Relaxed surfaces of Rb4Sn2Te7 (C2/c)

Miller indices refer to the conventional cell with roughly a = 16.1 Å, b = 7.6 Å, c = 18.7 Å, beta = 105.8°. A slab's termination, or an adsorbate's site, needn't be the most stable one. Unless it was free, the lattice is the bulk crystal's, which may come from another functional.

A (110) slab (16 Rb, 8 Sn and 28 Te atoms), relaxed in r2SCAN+rVV10 with the first 20 atoms held:
52
Lattice="8.9835 0 0 -4.5926 17.8122 0 0 0 29.6424" pbc="T T F"
Rb -1.194 17.621 12.347
Te 5.626 9.369 12.67
Sn 4.837 3.626 12.932
Sn -1.874 7.305 13.576
Rb -0.168 11.057 13.593
Te -2.513 14.164 13.729
Te 6.295 1.568 13.892
Te 0.749 7.522 14.238
Rb 0.214 3.819 14.515
Te 3.753 5.387 14.838
Te -0.072 14.815 14.804
Rb 3.466 16.383 15.127
Te 2.932 12.68 15.404
Te 1.978 0.821 15.751
Te 6.193 6.038 15.913
Rb 3.848 9.145 16.049
Sn 5.554 12.896 16.067
Sn -1.156 16.576 16.711
Te -1.946 10.832 16.972
Rb 4.875 2.581 17.296
Te 2.256 13.558 7.697
Te -2.074 11.702 8.128
Rb -2.151 15.286 8.318
Te 0.509 17.716 8.893
Sn 0.364 12.089 9.204
Rb -1.562 8.404 9.483
Sn 1.965 15.57 9.64
Te 1.496 9.956 10.419
Rb 7.776 1.552 10.472
Te 3.276 3.064 10.704
Rb 4.25 12.284 10.889
Te 4.299 15.966 11.028
Te 0.806 4.341 11.098
Te 0.211 14.057 11.236
Rb 3.136 7.009 11.381
Te 6.682 5.351 11.564
Te -3.001 14.851 18.079
Rb 0.544 13.192 18.262
Te 3.47 6.145 18.406
Te 2.874 15.861 18.545
Te -0.618 4.236 18.614
Rb -0.57 7.917 18.753
Te 0.405 17.138 18.938
Rb 0.497 0.838 19.171
Te 2.185 10.246 19.223
Sn 1.716 4.632 20.002
Rb 5.242 11.798 20.159
Sn 3.317 8.113 20.438
Te 3.172 2.486 20.749
Rb 5.831 4.916 21.325
Te 5.754 8.499 21.515
Te 1.424 6.644 21.946

A (010) slab (24 Rb, 12 Sn and 42 Te atoms), relaxed in r2SCAN+rVV10:
78
Lattice="16.2713 0 0 4.8484 17.6931 0 0 0 28.5619" pbc="T T F"
Te 18.599 12.902 7.851
Te 4.945 13.638 7.851
Te 9.348 4.423 8.762
Te 5.41 2.506 10.191
Te 13.285 6.341 10.191
Sn 18.645 11.446 10.238
Sn 4.898 15.094 10.238
Rb 12.58 2.608 10.255
Rb 6.116 6.238 10.255
Te 3.833 9.181 10.444
Te 19.711 17.359 10.444
Rb 12.435 9.924 10.477
Rb 11.109 16.616 10.477
Sn 8.098 2.647 10.559
Sn 10.598 6.2 10.559
Te 9.611 0.425 10.788
Rb 1.984 1.03 10.84
Rb 16.712 7.817 10.84
Te 9.085 8.421 10.788
Rb 6.824 11.432 10.777
Rb 16.72 15.107 10.777
Te 16.003 11.416 10.886
Te 7.541 15.124 10.886
Te 10.421 13.007 11.757
Te 13.123 13.533 11.757
Te 3.636 13.27 11.997
Te 1.212 4.423 12.597
Te 8.003 4.162 12.937
Te 10.692 4.685 12.937
Te 13.583 2.442 13.94
Te 5.113 6.404 13.94
Rb 4.677 2.709 14.031
Rb 14.018 6.138 14.031
Te 12.246 9.396 14.082
Rb 4.081 9.976 14.124
Sn 10.528 11.479 14.14
Sn 13.016 15.061 14.14
Rb 19.463 16.563 14.124
Te 11.298 17.144 14.082
Rb 9.792 1.13 14.438
Sn 16.24 2.632 14.422
Sn 2.456 6.214 14.422
Rb 8.903 7.717 14.438
Te 1.687 0.549 14.479
Te 17.009 8.297 14.479
Rb 15.237 11.555 14.531
Rb 8.307 14.984 14.531
Te 7.871 11.289 14.622
Te 15.673 15.251 14.622
Te 18.563 13.008 15.625
Te 4.981 13.531 15.625
Te 11.772 13.27 15.965
Te 9.348 4.423 16.564
Te 16.133 4.16 16.805
Te 2.563 4.686 16.805
Te 5.444 2.57 17.676
Te 13.252 6.277 17.676
Rb 12.544 9.876 17.722
Rb 11 16.664 17.722
Rb 12.535 2.586 17.784
Rb 6.16 6.261 17.784
Te 3.899 9.272 17.774
Te 19.644 17.268 17.774
Sn 18.658 11.493 18.003
Sn 4.886 15.047 18.003
Te 9.544 0.334 18.118
Rb 1.876 1.077 18.085
Rb 16.82 7.769 18.085
Te 9.151 8.512 18.118
Sn 8.086 2.599 18.324
Sn 10.61 6.248 18.324
Rb 6.868 11.455 18.307
Rb 16.676 15.085 18.307
Te 15.97 11.352 18.371
Te 7.574 15.187 18.371
Te 3.636 13.27 19.8
Te 8.039 4.055 20.711
Te 10.656 4.791 20.711

A (112) slab (24 Rb, 12 Sn and 42 Te atoms), relaxed in r2SCAN+rVV10 with the first 50 atoms held:
78
Lattice="8.9835 0 0 -2.0718 23.7589 0 0 0 34.5056" pbc="T T F"
Sn 0.647 20.391 12.71
Te 7.731 11.745 13.089
Te 3.269 20.95 13.126
Rb 5.181 4.196 13.247
Te 5.154 15.859 13.225
Rb 1.643 14.073 13.336
Te 2.647 1.473 13.449
Rb 6.369 23.321 13.668
Rb 4.828 9.547 13.878
Te 7.832 6.928 14.017
Sn 7.358 17.014 14.307
Te 1.289 8.08 14.519
Te 6.273 19.552 14.848
Sn 0.205 10.618 15.06
Te -0.269 20.704 15.35
Rb 2.735 18.085 15.489
Rb 1.193 4.311 15.699
Te 6.987 2.401 15.918
Rb 5.919 13.559 16.031
Te 2.409 11.774 16.142
Rb 2.382 23.436 16.12
Te 4.293 6.682 16.241
Te -0.168 15.888 16.278
Sn 6.915 7.241 16.657
Te 7.295 10.009 17.063
Te 6.02 22.228 17.442
Sn 8.471 1.237 17.848
Te 4.499 16.35 18.227
Te 2.11 1.796 18.265
Rb 1.949 8.802 18.385
Te 1.923 20.464 18.364
Rb -1.588 18.679 18.474
Te 8.399 6.078 18.588
Rb 5.21 4.167 18.807
Rb 1.596 14.152 19.017
Te 4.601 11.533 19.155
Sn 4.126 21.619 19.445
Te 7.041 12.685 19.658
Te 5.114 0.399 19.987
Sn 5.957 15.223 20.199
Te 7.555 1.551 20.489
Rb -0.496 22.691 20.627
Rb 6.946 8.917 20.837
Te 3.756 7.006 21.057
Rb 2.688 18.164 21.17
Rb 1.222 4.282 21.259
Te -0.823 16.379 21.281
Te 1.062 11.288 21.38
Te 5.584 20.493 21.417
Sn 3.684 11.847 21.796
Te 1.784 7.41 8.102
Te 2.008 2.232 8.843
Rb 8.061 5.002 8.955
Te 4.362 3.569 9.211
Sn 3.316 6.122 9.862
Rb 2.331 23.667 10.694
Rb -0.127 8.857 10.919
Te -0.812 21.666 10.859
Te 5.55 7.147 11.039
Te 7.475 2.113 11.186
Rb 5.763 18.907 11.155
Sn 1.135 2.584 11.499
Te 1.54 5.336 11.937
Te 0.259 17.594 12.273
Te 4.072 14.644 22.233
Te 4.863 3.142 22.569
Sn 5.268 5.895 23.006
Te 7.912 6.366 23.319
Rb 7.552 13.33 23.351
Te 0.853 1.331 23.467
Te 5.144 10.572 23.647
Rb 4.458 23.381 23.587
Rb 2 8.57 23.812
Sn 3.087 2.356 24.644
Te 2.042 4.91 25.295
Rb 7.326 3.477 25.55
Te 4.395 6.247 25.663
Te 4.619 1.069 26.404

A (111) slab (24 Rb, 12 Sn and 42 Te atoms), relaxed in r2SCAN+rVV10 with the first 30 atoms held:
78
Lattice="8.9835 0 0 1.1595 19.8309 0 0 0 33.0709" pbc="T T F"
Rb 5.181 0.431 12.655
Te 2.962 12.713 12.808
Te 7.832 2.869 14.107
Rb 5.613 15.152 14.259
Te 7.731 7.762 14.458
Rb 4.828 5.435 14.652
Te 8.147 17.835 14.77
Te 1.289 3.852 14.89
Rb 2.353 19.737 15.053
Te 9.252 13.643 15.224
Rb 1.643 9.947 15.3
Te 5.154 11.7 15.656
Sn 9.189 6.163 16.071
Te 4.293 2.056 16.191
Sn 9.631 16.211 16.333
Sn 6.915 2.488 16.738
Te 3.269 16.643 16.88
Sn 7.358 12.536 17
Te 2.409 6.999 17.415
Te 7.295 5.056 17.847
Rb 5.919 8.752 17.771
Rb 6.369 18.793 18.018
Te 6.273 14.847 18.181
Te 8.399 0.864 18.301
Rb 2.735 13.264 18.419
Te 8.816 10.937 18.613
Rb 1.949 3.547 18.812
Te 8.714 15.83 18.964
Te 4.601 5.986 20.263
Rb 2.382 18.268 20.416
Te 3.161 19.446 7.93
Rb 8.925 12.047 8.306
Te 2.037 4.821 8.394
Te 4.432 0.711 8.544
Rb 8.215 2.351 8.71
Te 2.334 14.824 8.731
Te 3.416 10.499 8.977
Rb 5.506 16.744 9.163
Rb 4.848 6.954 9.43
Te 8.27 8.607 9.623
Sn 3.455 3.045 9.813
Sn 3.804 13.077 10.132
Te 8.645 18.841 10.122
Sn 2.305 19.162 10.601
Te 6.444 13.518 10.653
Sn 1.577 9.407 10.828
Te 5.696 3.836 11.153
Te 1.627 1.912 11.65
Rb 9.173 5.645 11.66
Rb 9.568 15.691 11.91
Te 9.507 11.704 12.046
Rb 5.946 10.202 12.305
Te 3.759 17.601 12.264
Te 3.029 7.873 12.515
Te 4.533 10.826 20.556
Te 3.804 1.099 20.806
Rb 1.617 8.497 20.766
Te 7.039 6.995 21.025
Rb 6.978 3.008 21.161
Rb 7.373 13.054 21.411
Te 5.936 16.787 21.421
Te 1.867 14.863 21.918
Sn 5.985 9.292 22.243
Te 1.119 5.181 22.418
Sn 6.417 19.368 22.47
Sn 3.759 5.622 22.939
Te 9.061 19.689 22.949
Sn 4.107 15.654 23.258
Te 8.276 10.092 23.448
Rb 2.715 11.745 23.641
Rb 2.057 1.955 23.908
Te 4.147 8.2 24.094
Te 5.229 3.875 24.34
Rb 8.331 16.348 24.361
Te 3.131 17.988 24.527
Te 5.526 13.878 24.677
Rb 7.621 6.652 24.765
Te 5.561 19.084 25.141

A (010) slab (40 Rb, 20 Sn and 70 Te atoms), relaxed in r2SCAN+rVV10 with the first 52 atoms held:
130
Lattice="16.2713 0 0 4.8484 17.6931 0 0 0 36.1814" pbc="T T F"
Rb 9.914 1.091 14.434
Sn 16.228 2.633 14.443
Sn 2.467 6.214 14.443
Rb 8.781 7.756 14.434
Te 1.581 0.478 14.474
Te 17.114 8.368 14.474
Rb 15.143 11.488 14.524
Rb 8.401 15.051 14.524
Te 7.853 11.341 14.612
Te 15.691 15.199 14.612
Te 18.56 13.009 15.569
Te 4.984 13.531 15.569
Te 11.772 13.27 15.905
Te 9.348 4.423 16.467
Te 16.136 4.162 16.802
Te 2.56 4.685 16.802
Te 5.428 2.495 17.76
Rb 12.719 2.642 17.848
Rb 5.977 6.205 17.848
Te 13.267 6.352 17.76
Te 4.005 9.325 17.898
Rb 12.339 9.938 17.938
Sn 18.653 11.48 17.928
Sn 4.891 15.06 17.928
Rb 11.205 16.602 17.938
Te 19.538 17.215 17.898
Rb 1.779 1.091 18.244
Rb 16.917 7.756 18.244
Te 9.717 0.478 18.283
Sn 8.093 2.633 18.253
Sn 10.603 6.214 18.253
Te 8.979 8.368 18.283
Rb 7.007 11.488 18.333
Rb 16.537 15.051 18.333
Te 15.988 11.341 18.422
Te 7.556 15.199 18.422
Te 10.424 13.009 19.379
Te 13.119 13.531 19.379
Te 3.636 13.27 19.714
Te 1.212 4.423 20.277
Te 8 4.162 20.612
Te 10.695 4.685 20.612
Te 13.564 2.495 21.569
Te 5.132 6.352 21.569
Rb 4.583 2.642 21.658
Rb 14.113 6.205 21.658
Te 12.141 9.325 21.708
Rb 4.203 9.938 21.747
Sn 10.517 11.48 21.738
Sn 13.027 15.06 21.738
Rb 19.341 16.602 21.747
Te 11.403 17.215 21.708
Te 18.605 12.88 7.862
Te 4.939 13.66 7.862
Te 9.348 4.423 8.781
Te 5.412 2.502 10.242
Te 13.283 6.344 10.242
Rb 12.581 2.622 10.288
Rb 6.114 6.225 10.288
Sn 18.656 11.432 10.256
Sn 4.888 15.108 10.256
Te 3.861 9.178 10.464
Te 19.683 17.361 10.464
Sn 8.108 2.633 10.574
Sn 10.587 6.214 10.574
Rb 12.443 9.905 10.555
Rb 11.101 16.634 10.555
Rb 6.825 11.455 10.75
Rb 16.719 15.085 10.75
Te 9.624 0.411 10.787
Rb 1.951 1.041 10.847
Rb 16.745 7.805 10.847
Te 9.071 8.435 10.787
Te 16.011 11.398 10.894
Te 7.532 15.142 10.894
Te 10.424 12.993 11.706
Te 13.12 13.547 11.706
Te 3.636 13.27 12.004
Te 1.212 4.423 12.612
Te 8.008 4.131 12.953
Te 10.688 4.716 12.953
Te 13.565 2.492 13.976
Te 5.131 6.355 13.976
Rb 4.627 2.66 14.08
Rb 14.069 6.187 14.08
Sn 10.511 11.484 14.109
Sn 13.033 15.056 14.109
Te 12.151 9.34 14.182
Rb 4.175 9.954 14.156
Rb 19.369 16.585 14.156
Te 11.393 17.2 14.182
Te 1.591 0.493 22
Rb 9.886 1.108 22.026
Rb 8.809 7.739 22.026
Te 17.104 8.353 22
Sn 16.222 2.638 22.072
Sn 2.473 6.209 22.072
Rb 15.186 11.506 22.101
Rb 8.358 15.034 22.101
Te 7.853 11.338 22.205
Te 15.69 15.202 22.205
Te 18.568 12.977 23.228
Te 4.976 13.562 23.228
Te 11.772 13.27 23.569
Te 9.348 4.423 24.178
Te 16.136 4.147 24.476
Te 2.56 4.7 24.476
Te 5.452 2.551 25.287
Te 13.244 6.295 25.287
Rb 12.511 9.888 25.334
Rb 11.033 16.652 25.334
Rb 12.537 2.608 25.431
Rb 6.159 6.238 25.431
Te 3.913 9.258 25.395
Te 19.631 17.282 25.395
Rb 1.883 1.059 25.627
Rb 16.813 7.788 25.627
Sn 18.668 11.479 25.608
Sn 4.876 15.06 25.608
Te 9.572 0.332 25.717
Te 9.123 8.515 25.717
Sn 8.096 2.585 25.926
Sn 10.6 6.261 25.926
Te 15.972 11.349 25.94
Rb 6.87 11.468 25.893
Rb 16.674 15.071 25.893
Te 7.572 15.191 25.94
Te 3.636 13.27 27.4
Te 8.046 4.033 28.319
Te 10.65 4.813 28.319

A (110) slab (24 Rb, 12 Sn and 42 Te atoms), relaxed in r2SCAN+rVV10 with the first 34 atoms held:
78
Lattice="8.9835 0 0 -4.5926 17.8122 0 0 0 36.7234" pbc="T T F"
Rb 4.875 2.581 13.982
Te -3.05 14.923 14.682
Rb -0.139 7.824 14.804
Te -0.598 4.103 14.922
Te 1.047 16.895 14.947
Rb 0.588 13.174 15.065
Te 3.499 6.076 15.187
Rb 0.167 0.605 15.887
Te 2.395 10.166 16.211
Sn 1.605 4.423 16.472
Sn 3.879 8.102 17.116
Rb 5.584 11.853 17.134
Te 3.239 14.961 17.27
Te 3.063 2.365 17.432
Te 6.501 8.318 17.779
Rb 5.966 4.615 18.055
Te -3.303 15.612 18.345
Te 0.521 6.183 18.379
Rb 0.235 17.18 18.668
Te -0.299 13.477 18.945
Te 7.731 1.618 19.291
Te 2.962 6.834 19.454
Rb 0.617 9.942 19.59
Sn 2.323 13.693 19.607
Sn -4.388 17.372 20.251
Te 3.807 11.629 20.513
Rb 1.643 3.377 20.836
Te 2.702 15.719 21.536
Rb 5.613 8.621 21.659
Te 5.154 4.899 21.776
Te -2.184 17.692 21.802
Rb -2.643 13.97 21.919
Te 0.268 6.872 22.042
Rb 5.919 1.402 22.741
Te 2.719 3.274 8.124
Rb 3.265 6.937 8.139
Te 6.837 5.29 8.258
Rb -1.286 17.767 9.302
Sn 4.989 3.604 9.549
Te 5.599 9.47 9.465
Sn -1.884 7.352 10.162
Te -2.634 14.089 10.364
Rb -0.257 11.087 10.529
Te 6.302 1.524 10.68
Te 0.746 7.604 10.863
Rb 0.205 3.848 11.043
Te -0.186 14.842 11.351
Te 3.858 5.302 11.491
Rb 3.431 16.401 12.041
Te 2.85 12.731 12.178
Te 6.265 6.088 12.541
Te 1.922 0.84 12.553
Rb 3.823 9.114 12.731
Sn 5.477 12.885 12.777
Sn -1.16 16.578 13.394
Te -2.011 10.859 13.743
Te -0.771 10.936 22.981
Sn 7.361 5.217 23.33
Sn 0.725 8.91 23.946
Rb 2.379 12.681 23.993
Te -0.112 3.142 24.171
Te -0.064 15.707 24.182
Te 3.351 9.064 24.545
Rb 2.77 5.394 24.683
Te 2.344 16.493 25.233
Te 6.387 6.953 25.372
Rb 1.605 0.135 25.68
Te -3.528 14.191 25.86
Te 4.492 2.458 26.043
Rb -2.525 10.707 26.194
Te -0.148 7.706 26.36
Sn -0.898 14.443 26.562
Sn 5.805 0.379 27.174
Te 0.603 12.325 27.258
Rb 7.487 4.028 27.421
Te -0.636 16.505 28.466
Te 8.075 0.709 28.6
Rb 2.937 14.858 28.584
